Relaxed point defects in MoW3C4 (Imm2)

Each is one defect in a periodic cell, named by the atoms that it adds and removes. Nearby atoms may have rearranged, and its site needn't be the most stable one. Unless it was free, the lattice is the bulk crystal's, which may come from another functional.

Cu in place of one W atom (C32CuMo8W23), relaxed in r2SCAN:
64
Lattice="7.28 -5.6624 2.5223 7.28 5.6624 2.5223 -1.456 5.6624 7.5668" pbc="T T T"
C 2.915 -1.431 1.693
C 2.914 1.429 1.688
C 0.005 1.376 1.782
W 4.385 -2.833 2.508
W 7.284 -0.051 2.527
W 1.456 0.004 2.531
W 4.374 -0.001 2.528
W 4.372 2.837 2.526
W 7.283 2.837 2.524
C 4.379 -1.426 4.195
C 10.193 -1.426 4.196
C 1.464 1.424 4.202
C 4.373 1.426 4.199
C 7.281 1.405 4.187
C 10.193 1.436 4.204
C 1.463 4.243 4.212
C 4.372 4.241 4.211
C 7.281 4.263 4.199
C 7.285 -1.366 4.283
W 5.848 -2.826 5.043
W 8.719 -2.826 5.042
Mo 2.917 0.003 5.042
Mo 5.83 -0.001 5.04
Mo 8.737 0.001 5.045
Mo 11.655 0.005 5.041
W 2.912 2.829 5.048
W 5.826 2.83 5.044
W 8.74 2.83 5.039
W 2.918 5.662 5.049
W 5.828 5.668 5.048
C 5.823 -1.431 6.733
C 2.916 1.423 6.729
C 5.829 1.43 6.736
C 8.738 1.421 6.726
C 11.657 1.428 6.731
C 2.917 4.242 6.718
C 5.828 4.238 6.726
C 8.737 4.243 6.717
C -0.012 4.261 6.73
C 5.822 7.099 6.722
W 4.37 0.004 7.573
W 7.286 0.003 7.576
W 1.454 2.837 7.572
W 4.365 2.837 7.589
W 7.295 2.837 7.585
W 10.197 2.837 7.567
Mo 1.456 5.666 7.558
Mo 4.366 5.663 7.567
Mo 7.287 5.662 7.571
W 4.378 8.492 7.572
W 7.277 8.491 7.572
C 4.293 1.375 9.201
C 7.37 1.378 9.198
C 10.201 1.423 9.249
C 4.298 4.296 9.207
C 7.366 4.294 9.205
C 10.199 4.244 9.26
C 4.381 7.067 9.265
C 7.269 7.068 9.265
Mo 5.829 0.056 10.087
Cu 5.83 2.826 10.09
W 8.73 2.829 10.073
W 8.738 5.663 10.09
C 11.662 4.263 11.775

Cu in place of one Mo atom (C32CuMo7W24), relaxed in r2SCAN:
64
Lattice="7.28 -5.6624 2.5223 7.28 5.6624 2.5223 -1.456 5.6624 7.5668" pbc="T T T"
C 2.916 -1.403 1.688
C 2.916 1.407 1.688
C 0.005 1.46 1.771
W 7.284 -2.884 2.523
W 4.376 -2.836 2.524
W 4.374 0.002 2.531
W 7.284 0.002 2.528
W 4.376 2.841 2.524
W 7.284 2.889 2.523
C 4.374 -1.406 4.199
C 7.282 -1.428 4.186
C 10.193 -1.397 4.204
C 1.464 1.412 4.201
C 4.374 1.41 4.199
C 7.282 1.433 4.186
C 10.193 1.402 4.204
C 4.376 4.259 4.209
C 7.285 4.207 4.293
W 5.829 -2.828 5.042
W 8.738 -2.827 5.047
Mo 2.912 0.002 5.044
Mo 5.827 0.002 5.041
Mo 8.741 0.002 5.035
Mo 11.664 0.002 5.031
W 2.917 2.828 5.045
W 5.829 2.832 5.042
W 8.738 2.831 5.047
W 5.845 5.665 5.047
W 8.722 5.665 5.047
W 0.005 2.831 5.051
W 2.915 5.665 5.051
C 5.828 -1.403 6.737
C 8.737 -1.41 6.728
C 2.916 1.413 6.729
C 5.828 1.408 6.737
C 8.737 1.414 6.728
C 11.655 1.408 6.731
C 0.082 4.206 6.677
C 2.919 4.253 6.727
C 5.822 4.266 6.721
C 8.744 4.254 6.723
C 2.919 7.077 6.727
C 5.822 7.064 6.721
W 7.296 0.002 7.587
W 1.456 2.839 7.564
W 4.369 2.836 7.57
W 7.285 2.836 7.573
W 10.197 2.839 7.567
Mo 1.451 5.665 7.552
Mo 4.376 5.665 7.567
Mo 7.277 5.665 7.566
W 4.369 8.493 7.57
C 4.301 1.463 9.202
C 7.362 1.461 9.199
C 4.382 4.235 9.264
C 7.269 4.237 9.264
C 10.196 4.254 9.251
C 4.382 7.094 9.265
C 7.269 7.092 9.264
Cu 5.83 0.002 10.076
W 8.736 2.827 10.086
W 8.734 5.665 10.099
W 11.643 5.665 10.112
C 11.582 4.204 11.725

Cu in place of one C atom (C31CuMo8W24), relaxed in r2SCAN:
64
Lattice="7.28 -5.6624 2.5223 7.28 5.6624 2.5223 -1.456 5.6624 7.5668" pbc="T T T"
C 2.925 -1.414 1.689
C 0.006 1.406 1.688
C 2.95 1.39 1.686
W 4.384 -2.827 2.53
W 4.386 -0.004 2.536
W 1.558 2.745 2.546
W 4.391 2.843 2.523
C 4.355 -1.415 4.217
C 10.213 -1.416 4.21
C 1.463 1.395 4.208
C 4.343 1.44 4.199
C 7.287 1.421 4.196
C 10.232 1.446 4.196
C 4.373 4.248 4.217
C 7.289 4.249 4.205
Cu 7.279 -1.392 4.305
Mo 11.671 -0.004 5.041
W 0.002 2.834 5.019
W 5.831 2.842 5.042
W 8.742 2.843 5.04
W 5.83 5.648 5.048
W 8.742 5.648 5.045
Mo 5.721 0.093 5.074
Mo 8.845 0.093 5.065
W 2.913 2.833 5.052
W 2.913 5.661 5.057
C 5.802 -1.415 6.712
C 8.755 -1.415 6.704
C 2.907 1.423 6.738
C 5.814 1.44 6.745
C 8.742 1.439 6.742
C 11.624 1.395 6.734
C 0.007 4.249 6.702
C 2.914 4.249 6.723
C 5.822 4.248 6.72
C 8.736 4.248 6.72
C 2.906 7.075 6.726
C 5.814 7.058 6.734
W 7.282 -0.002 7.542
W 13.009 2.745 7.598
W 1.463 2.846 7.562
W 4.366 2.84 7.568
W 7.282 2.842 7.562
W 10.177 2.837 7.574
Mo -1.445 5.654 7.564
Mo 1.462 5.656 7.558
Mo 4.364 5.661 7.563
Mo 7.284 5.659 7.556
Mo 10.177 5.663 7.57
W 4.362 8.493 7.571
C 4.373 1.407 9.235
C 7.29 1.4 9.221
C 4.373 7.094 9.244
C 7.291 7.102 9.231
C 4.395 4.249 9.264
C 7.271 4.249 9.258
C 10.183 4.248 9.263
W 5.836 2.756 10.047
W 5.836 5.744 10.033
W 8.737 2.829 10.093
W 8.736 5.664 10.098
W 11.642 5.664 10.098
W 5.835 8.513 10.09
C 11.659 4.25 11.763
